Relaxed structures from a DFT study of gaseous Ta(NEtMe); name: (ethylmethylamido)tantalum

They can include metastable forms and fragments. An ion may have rearranged or come apart. Learned potentials proposed many of the starting structures.

The neutral form of Ta(NEtMe) (3 C, 8 H, 1 N and 1 Ta atoms, triplet), relaxed in ωB97X-D3(BJ):
13
pbc="F F F"
Ta -0.746 2.721 -0.115
C -0.492 -1.096 1.059
C -0.913 -0.245 -0.138
N -0.072 0.929 -0.358
C 1.289 0.646 -0.786
H 0.512 -1.526 0.924
H -0.484 -0.488 1.977
H -1.195 -1.932 1.201
H -1.948 0.111 0.014
H -0.929 -0.861 -1.058
H 1.297 0.045 -1.714
H 1.864 0.104 -0.016
H 1.817 1.592 -0.991

The cation of Ta(NEtMe) (3 C, 8 H, 1 N and 1 Ta atoms, charge +1, quartet), relaxed in ωB97X-D3(BJ):
13
pbc="F F F"
Ta -1.118 2.376 -0.084
C -0.5 -1.061 1.058
C -0.89 -0.196 -0.131
N 0.026 0.928 -0.395
C 1.393 0.64 -0.803
H 0.443 -1.59 0.86
H -0.375 -0.453 1.967
H -1.275 -1.818 1.246
H -1.914 0.244 0.068
H -1.03 -0.78 -1.056
H 1.391 0.001 -1.7
H 1.938 0.128 0.005
H 1.909 1.582 -1.034

The anion of Ta(NEtMe) (3 C, 8 H, 1 N and 1 Ta atoms, charge -1, quartet), relaxed in ωB97X-D3(BJ):
13
pbc="F F F"
Ta -0.775 2.786 -0.125
C -0.497 -1.096 1.077
C -0.894 -0.244 -0.136
N -0.063 0.916 -0.357
C 1.28 0.635 -0.8
H 0.515 -1.519 0.965
H -0.507 -0.476 1.987
H -1.198 -1.939 1.216
H -1.93 0.116 0.012
H -0.917 -0.892 -1.042
H 1.296 0.033 -1.736
H 1.893 0.093 -0.05
H 1.796 1.589 -1.011
